Relaxed surfaces of CrIr3 (P63/mmc)

Miller indices refer to the conventional cell with roughly a = 5.4 Å, c = 4.3 Å. A slab's termination, or an adsorbate's site, needn't be the most stable one. Unless it was free, the lattice is the bulk crystal's, which may come from another functional.

A (10-10) slab (6 Cr and 18 Ir atoms, net moment 8.7 μB), relaxed in r2SCAN:
24
Lattice="4.3149 0 0 0 5.4118 0 0 0 26.8059" pbc="T T F"
Ir 1.079 1.379 7.29
Ir 1.079 4.033 7.29
Ir 3.236 2.706 7.87
Cr 3.236 0 7.95
Ir 1.079 0 9.499
Cr 1.079 2.706 9.508
Ir 3.236 1.373 10.265
Ir 3.236 4.039 10.265
Ir 1.079 1.366 11.847
Ir 1.079 4.046 11.847
Ir 3.236 0 12.61
Cr 3.236 2.706 12.615
Cr 1.079 0 14.191
Ir 1.079 2.706 14.196
Ir 3.236 1.34 14.959
Ir 3.236 4.072 14.959
Ir 1.079 1.333 16.541
Ir 1.079 4.079 16.541
Cr 3.236 0 17.298
Ir 3.236 2.706 17.307
Ir 1.079 0 18.936
Cr 1.079 2.706 18.856
Ir 3.236 1.327 19.516
Ir 3.236 4.084 19.516

A (20-21) slab (10 Cr and 30 Ir atoms, net moment 15.8 μB), relaxed in r2SCAN:
40
Lattice="5.4118 0 0 2.7059 9.8204 0 0 0 22.9109" pbc="T T F"
Cr 5.412 4.319 7.207
Ir 4.109 9.22 7.234
Ir 6.715 9.22 7.234
Ir 2.706 4.4 7.259
Ir 5.412 1.604 7.51
Cr 2.706 1.716 7.481
Ir 4.065 6.586 7.52
Ir 6.759 6.586 7.52
Ir 1.364 3.205 9.193
Ir 4.047 3.205 9.193
Ir 2.706 8.111 9.231
Cr 5.412 8.137 9.242
Ir 5.412 5.498 9.547
Ir 1.361 0.563 9.578
Ir 4.051 0.563 9.578
Cr 2.706 5.477 9.552
Cr 2.706 2.09 11.263
Ir 5.412 2.073 11.282
Ir 4.05 7.012 11.282
Ir 6.773 7.012 11.282
Ir 1.361 4.364 11.628
Ir 4.05 4.364 11.628
Cr 2.706 9.286 11.647
Ir 5.412 9.303 11.629
Ir 1.345 0.992 13.333
Ir 4.067 0.992 13.333
Cr 2.706 5.899 13.359
Ir 5.412 5.878 13.364
Cr 5.412 3.239 13.668
Ir 2.706 3.264 13.68
Ir 4.047 8.17 13.718
Ir 6.776 8.17 13.718
Ir 1.347 4.789 15.391
Ir 4.065 4.789 15.391
Cr 2.706 9.66 15.429
Ir 5.412 9.772 15.401
Ir 1.303 2.155 15.677
Ir 4.109 2.155 15.677
Ir 2.706 6.975 15.652
Cr 5.412 7.056 15.704

A (10-11) slab (8 Cr and 24 Ir atoms, net moment 11.7 μB), relaxed in r2SCAN:
32
Lattice="5.4118 0 0 2.7059 6.3706 0 0 0 26.4887" pbc="T T F"
Ir 2.706 1.583 7.346
Cr 5.412 1.569 7.271
Ir 4.064 3.612 8.236
Ir 6.759 3.612 8.236
Ir 4.087 6.183 8.697
Ir 6.737 6.183 8.697
Cr 2.706 1.916 9.812
Ir 5.412 1.876 9.781
Ir 2.706 4.501 10.327
Cr 5.412 4.488 10.344
Ir 1.362 0.15 11.382
Ir 4.049 0.15 11.382
Ir 1.364 2.764 11.919
Ir 4.048 2.764 11.919
Cr 2.706 4.802 12.99
Ir 5.412 4.81 12.98
Cr 2.706 1.043 13.499
Ir 5.412 1.035 13.508
Ir 1.364 3.081 14.57
Ir 4.048 3.081 14.57
Ir 4.049 5.696 15.107
Ir 6.774 5.696 15.107
Cr 5.412 1.357 16.144
Ir 2.706 1.344 16.162
Cr 2.706 3.929 16.676
Ir 5.412 3.969 16.708
Ir 4.031 6.033 17.792
Ir 6.793 6.033 17.792
Ir 1.348 2.233 18.252
Ir 4.064 2.233 18.252
Ir 2.706 4.262 19.142
Cr 5.412 4.276 19.218

A (0001) slab (6 Cr and 18 Ir atoms, net moment 8.4 μB), relaxed in r2SCAN:
24
Lattice="5.4118 0 0 -2.7059 4.6867 0 0 0 25.1073" pbc="T T F"
Ir 1.375 0.794 7.189
Ir 4.037 0.794 7.189
Cr 0 3.124 7.182
Ir 2.706 3.099 7.189
Ir 0 1.566 9.322
Cr 2.706 1.562 9.307
Ir -1.35 3.904 9.322
Ir 1.35 3.904 9.322
Ir 1.366 0.789 11.476
Ir 4.046 0.789 11.476
Cr 0 3.124 11.468
Ir 2.706 3.109 11.476
Ir 0 1.578 13.631
Cr 2.706 1.562 13.64
Ir -1.34 3.898 13.631
Ir 1.34 3.898 13.631
Ir 1.356 0.783 15.785
Ir 4.056 0.783 15.785
Cr 0 3.124 15.8
Ir 2.706 3.121 15.785
Ir 0 1.588 17.919
Cr 2.706 1.562 17.926
Ir -1.331 3.893 17.919
Ir 1.331 3.893 17.919

A (30-31) slab (14 Cr and 42 Ir atoms, net moment 22.7 μB), relaxed in r2SCAN:
56
Lattice="5.4118 0 0 2.7059 13.7671 0 0 0 23.8681" pbc="T T F"
Cr 2.706 13.734 7.18
Ir 2.706 0.124 7.251
Ir 1.351 2.327 7.25
Ir 4.061 2.327 7.25
Ir 2.706 11.116 7.909
Cr 5.412 11.252 7.85
Ir 4.114 8.915 7.974
Ir 6.71 8.915 7.974
Ir 2.706 4.138 8.562
Cr 5.412 4.142 8.639
Ir 1.354 6.36 8.678
Ir 4.058 6.36 8.678
Cr 2.706 1.524 9.349
Ir 5.412 1.534 9.342
Ir 4.068 12.977 9.315
Ir 6.756 12.977 9.315
Ir 2.706 8.139 10.122
Cr 5.412 8.152 10.121
Ir 4.069 10.432 10.112
Ir 6.755 10.432 10.112
Ir 1.375 3.302 10.815
Ir 4.036 3.302 10.815
Cr 2.706 5.597 10.857
Ir 5.412 5.614 10.86
Ir 1.362 0.725 11.542
Ir 4.05 0.725 11.542
Cr 5.412 12.2 11.541
Ir 2.706 12.189 11.562
Ir 4.05 7.389 12.327
Ir 6.774 7.389 12.327
Cr 2.706 9.682 12.327
Ir 5.412 9.693 12.306
Cr 2.706 2.517 13.011
Ir 5.412 2.501 13.008
Ir 1.375 4.812 13.053
Ir 4.036 4.812 13.053
Cr 2.706 13.729 13.747
Ir 5.412 13.742 13.746
Ir 4.049 11.449 13.756
Ir 6.775 11.449 13.756
Cr 2.706 6.59 14.519
Ir 5.412 6.581 14.526
Ir 4.05 8.905 14.553
Ir 6.774 8.905 14.553
Ir 1.354 1.755 15.19
Ir 4.058 1.755 15.19
Cr 5.412 3.972 15.229
Ir 2.706 3.976 15.306
Ir 4.004 12.966 15.894
Ir 6.82 12.966 15.894
Cr 2.706 10.629 16.018
Ir 5.412 10.765 15.959
Ir 1.351 5.787 16.618
Ir 4.061 5.787 16.618
Ir 2.706 7.991 16.617
Cr 5.412 8.147 16.688

A (30-31) slab (14 Cr and 42 Ir atoms, net moment 22 μB), relaxed in r2SCAN:
56
Lattice="5.4118 0 0 2.7059 13.7671 0 0 0 23.8906" pbc="T T F"
Cr 5.412 11.245 7.21
Ir 4.116 8.929 7.254
Ir 6.708 8.929 7.254
Ir 2.706 11.155 7.275
Cr 5.412 4.102 7.947
Ir 1.347 6.367 7.919
Ir 4.065 6.367 7.919
Ir 2.706 4.166 7.982
Cr 2.706 1.539 8.626
Ir 4.081 13.028 8.587
Ir 6.743 13.028 8.587
Ir 5.412 1.485 8.659
Ir 2.706 8.132 9.378
Cr 5.412 8.167 9.39
Ir 4.075 10.434 9.407
Ir 6.748 10.434 9.407
Ir 1.368 3.295 10.086
Ir 4.044 3.295 10.086
Cr 2.706 5.588 10.083
Ir 5.412 5.612 10.083
Cr 5.412 12.215 10.809
Ir 1.365 0.737 10.868
Ir 4.047 0.737 10.868
Ir 2.706 12.201 10.853
Ir 4.048 7.36 11.575
Ir 6.776 7.36 11.575
Cr 2.706 9.657 11.597
Ir 5.412 9.659 11.578
Cr 2.706 2.515 12.294
Ir 5.412 2.513 12.312
Ir 1.364 4.812 12.316
Ir 4.048 4.812 12.316
Ir 4.047 11.434 13.022
Ir 6.777 11.434 13.022
Ir 5.412 13.738 13.038
Cr 2.706 13.724 13.082
Cr 2.706 6.584 13.808
Ir 5.412 6.559 13.807
Ir 4.044 8.876 13.805
Ir 6.78 8.876 13.805
Ir 1.336 1.737 14.484
Ir 4.075 1.737 14.484
Ir 2.706 4.04 14.513
Cr 5.412 4.004 14.5
Ir 5.412 10.686 15.232
Cr 2.706 10.633 15.265
Ir 4.037 12.91 15.303
Ir 6.787 12.91 15.303
Ir 2.706 8.006 15.909
Cr 5.412 8.069 15.944
Ir 1.347 5.804 15.972
Ir 4.065 5.804 15.972
Ir 2.706 1.017 16.616
Ir 1.296 3.242 16.637
Ir 4.116 3.242 16.637
Cr 5.412 0.926 16.681

A (10-13) slab (16 Cr and 48 Ir atoms, net moment 24.2 μB), relaxed in r2SCAN:
64
Lattice="5.4118 0 0 2.7059 14.7074 0 0 0 25.091" pbc="T T F"
Ir 2.706 2.559 7.301
Cr 5.412 2.607 7.255
Ir 4.073 8.482 7.724
Ir 6.75 8.482 7.724
Ir 1.376 0.411 7.896
Ir 4.036 0.411 7.896
Ir 2.706 6.389 8.329
Cr 5.412 6.323 8.363
Ir 2.706 12.89 8.582
Cr 5.412 12.911 8.562
Ir 1.343 4.121 8.902
Ir 4.069 4.121 8.902
Ir 4.037 10.701 9.17
Ir 6.787 10.701 9.17
Cr 2.706 1.808 9.682
Ir 5.412 1.831 9.681
Cr 2.706 8.44 9.928
Ir 5.412 8.457 9.926
Ir 4.061 14.274 10.397
Ir 6.763 14.274 10.397
Ir 1.341 6.182 10.619
Ir 4.071 6.182 10.619
Ir 5.412 12.025 11.031
Cr 2.706 12.055 11.066
Ir 2.706 3.942 11.254
Cr 5.412 3.957 11.258
Ir 4.048 9.796 11.744
Ir 6.775 9.796 11.744
Ir 1.365 1.718 11.967
Ir 4.047 1.718 11.967
Ir 2.706 7.57 12.424
Cr 5.412 7.568 12.442
Cr 5.412 14.151 12.649
Ir 2.706 14.15 12.667
Ir 1.341 5.295 13.124
Ir 4.071 5.295 13.124
Ir 4.048 11.924 13.347
Ir 6.775 11.924 13.347
Cr 2.706 3.055 13.833
Ir 5.412 3.071 13.837
Cr 2.706 9.665 14.025
Ir 5.412 9.695 14.06
Ir 1.365 0.83 14.472
Ir 4.047 0.83 14.472
Ir 4.061 7.446 14.694
Ir 6.763 7.446 14.694
Cr 2.706 13.28 15.163
Ir 5.412 13.262 15.165
Ir 2.706 5.181 15.41
Cr 5.412 5.204 15.409
Ir 4.037 11.019 15.921
Ir 6.787 11.019 15.921
Ir 1.363 2.892 16.189
Ir 4.049 2.892 16.189
Ir 2.706 8.83 16.509
Cr 5.412 8.808 16.529
Cr 2.706 0.69 16.728
Ir 5.412 0.624 16.762
Ir 1.33 6.601 17.195
Ir 4.081 6.601 17.195
Ir 4.073 13.238 17.367
Ir 6.75 13.238 17.367
Cr 2.706 4.405 17.836
Ir 5.412 4.453 17.79

A (21-30) slab (12 Cr and 36 Ir atoms, net moment 18.9 μB), relaxed in r2SCAN:
48
Lattice="4.3149 0 0 0 14.3182 0 0 0 24.3807" pbc="T T F"
Ir 1.079 0.474 7.355
Ir 1.079 7.721 7.378
Cr 3.236 6.137 7.539
Ir 3.236 13.312 7.533
Cr 1.079 2.982 8.105
Ir 1.079 10.177 8.146
Ir 3.236 1.562 8.346
Ir 3.236 8.758 8.304
Ir 1.079 5.554 8.862
Ir 1.079 12.698 8.942
Ir 3.236 4.067 9.171
Cr 3.236 11.296 9.237
Cr 1.079 8.202 9.836
Ir 1.079 1.044 9.891
Ir 3.236 6.671 10.072
Ir 3.236 13.792 10.145
Ir 1.079 3.561 10.728
Ir 1.079 10.773 10.729
Cr 3.236 2.057 11.025
Ir 3.236 9.218 10.996
Ir 1.079 6.142 11.598
Cr 1.079 13.286 11.635
Ir 3.236 4.622 11.878
Ir 3.236 11.796 11.906
Ir 1.079 1.514 12.503
Ir 1.079 8.659 12.475
Cr 3.236 7.168 12.746
Ir 3.236 14.313 12.783
Cr 1.079 4.08 13.355
Ir 1.079 11.237 13.385
Ir 3.236 2.575 13.653
Ir 3.236 9.682 13.651
Ir 1.079 6.662 14.236
Ir 1.079 13.783 14.309
Ir 3.236 5.093 14.489
Cr 3.236 12.253 14.544
Cr 1.079 9.158 15.144
Ir 1.079 2.07 15.21
Ir 3.236 7.756 15.439
Ir 3.236 0.583 15.518
Ir 1.079 4.575 16.035
Ir 1.079 11.697 16.077
Ir 3.236 10.277 16.235
Cr 3.236 3.154 16.276
Cr 1.079 -0.001 16.842
Ir 1.079 7.143 16.848
Ir 3.236 5.662 17.026
Ir 3.236 12.733 17.003
